Relaxed surfaces of RuIr3Zn12 (P-6m2)

Miller indices refer to the conventional cell with roughly a = 5.4 Å, c = 8.7 Å. A slab's termination, or an adsorbate's site, needn't be the most stable one. Unless it was free, the lattice is the bulk crystal's, which may come from another functional.

A (0001) slab (3 Ir, 1 Ru and 12 Zn atoms), relaxed in RPBE with the first 8 atoms held:
16
Lattice="5.4844 0 0 -2.7422 4.7496 0 0 0 21.0912" pbc="T T F"
Zn 1.374 0.793 5.843
Zn 4.111 0.793 5.843
Zn 2.742 3.164 5.843
Ir 0 3.166 6.035
Zn 0 1.62 8.178
Ir 2.742 1.583 8.223
Zn -1.34 3.94 8.178
Zn 1.34 3.94 8.178
Zn 1.38 0.797 10.374
Zn 4.104 0.797 10.374
Zn 2.742 3.156 10.374
Ru 0 3.166 10.563
Ir 2.742 1.583 12.463
Zn 0 1.564 12.754
Zn -1.387 3.967 12.754
Zn 1.387 3.967 12.754

A (0001) slab with C added as an adsorbate (1 C, 3 Ir, 1 Ru and 12 Zn atoms), relaxed in RPBE with the first 8 atoms held:
17
Lattice="5.4844 0 0 -2.7422 4.7496 0 0 0 21.0912" pbc="T T F"
Zn 0 1.583 5.857
Zn -1.371 3.958 5.857
Zn 1.371 3.958 5.857
Ir 2.742 1.583 6.1
Zn 1.383 0.798 8.187
Zn 4.102 0.798 8.187
Ru 0 3.166 8.187
Zn 2.742 3.153 8.187
Zn 0 1.601 10.4
Ir 2.742 1.583 10.422
Zn -1.355 3.949 10.401
Zn 1.356 3.949 10.4
Zn 1.37 0.79 12.747
Zn 4.116 0.79 12.747
Zn 2.743 3.168 12.747
Ir 0 3.166 13.195
C 0.001 3.166 14.902

A (0001) slab with C added as an adsorbate (1 C, 3 Ir, 1 Ru and 12 Zn atoms), relaxed in RPBE with the first 8 atoms held:
17
Lattice="5.4844 0 0 -2.7422 4.7496 0 0 0 21.0912" pbc="T T F"
Zn 0 1.583 5.857
Zn -1.371 3.958 5.857
Zn 1.371 3.958 5.857
Ir 2.742 1.583 6.1
Zn 1.383 0.798 8.187
Zn 4.102 0.798 8.187
Ru 0 3.166 8.187
Zn 2.742 3.153 8.187
Zn 0.038 1.593 10.358
Zn 1.381 3.92 10.358
Ir 2.732 1.589 10.455
Zn -1.28 3.905 10.484
Zn 4.266 0.704 12.493
Ir 0.272 3.01 12.754
Zn 1.523 0.763 12.891
Zn 2.843 3.049 12.891
C -0.925 3.701 13.911

A (0001) slab (3 Ir, 1 Ru and 12 Zn atoms), relaxed in RPBE with the first 8 atoms held:
16
Lattice="5.4844 0 0 -2.7422 4.7496 0 0 0 21.0912" pbc="T T F"
Zn 0 1.583 5.857
Zn -1.371 3.958 5.857
Zn 1.371 3.958 5.857
Ir 2.742 1.583 6.1
Zn 1.383 0.798 8.187
Zn 4.102 0.798 8.187
Ru 0 3.166 8.187
Zn 2.742 3.153 8.187
Zn 0 1.63 10.411
Ir 2.742 1.583 10.359
Zn -1.33 3.935 10.412
Zn 1.331 3.935 10.411
Ir 0 3.166 12.556
Zn 1.375 0.793 12.753
Zn 4.11 0.793 12.752
Zn 2.743 3.161 12.753

A (0001) slab with CH3 added as an adsorbate (1 C, 3 H, 3 Ir, 1 Ru and 12 Zn atoms), relaxed in RPBE with the first 8 atoms held:
20
Lattice="5.4844 0 0 -2.7422 4.7496 0 0 0 21.0912" pbc="T T F"
Zn 0 1.583 5.857
Zn -1.371 3.958 5.857
Zn 1.371 3.958 5.857
Ir 2.742 1.583 6.1
Zn 1.383 0.798 8.187
Zn 4.102 0.798 8.187
Ru 0 3.166 8.187
Zn 2.742 3.153 8.187
Zn 0 1.618 10.395
Ir 2.742 1.583 10.397
Zn -1.341 3.941 10.395
Zn 1.341 3.941 10.395
Zn 1.365 0.786 12.691
Zn 4.122 0.789 12.691
Ir 0 3.166 12.702
Zn 2.74 3.175 12.691
C 0 3.166 14.857
H 0.835 2.568 15.24
H -0.936 2.743 15.24
H 0.101 4.189 15.24

A (0001) slab with CH3 added as an adsorbate (1 C, 3 H, 3 Ir, 1 Ru and 12 Zn atoms), relaxed in RPBE with the first 8 atoms held:
20
Lattice="5.4844 0 0 -2.7422 4.7496 0 0 0 21.0912" pbc="T T F"
Zn 1.374 0.793 5.843
Zn 4.111 0.793 5.843
Zn 2.742 3.164 5.843
Ir 0 3.166 6.035
Zn 0 1.62 8.178
Ir 2.742 1.583 8.223
Zn -1.34 3.94 8.178
Zn 1.34 3.94 8.178
Zn 1.391 0.803 10.369
Zn 4.093 0.803 10.369
Zn 2.742 3.143 10.369
Ru 0 3.166 10.564
Ir 2.742 1.583 12.622
Zn 0.002 1.561 12.684
Zn -1.391 3.968 12.684
Zn 1.389 3.97 12.684
C 2.742 1.583 14.808
H 2.649 0.563 15.198
H 3.673 2.012 15.198
H 1.905 2.174 15.198
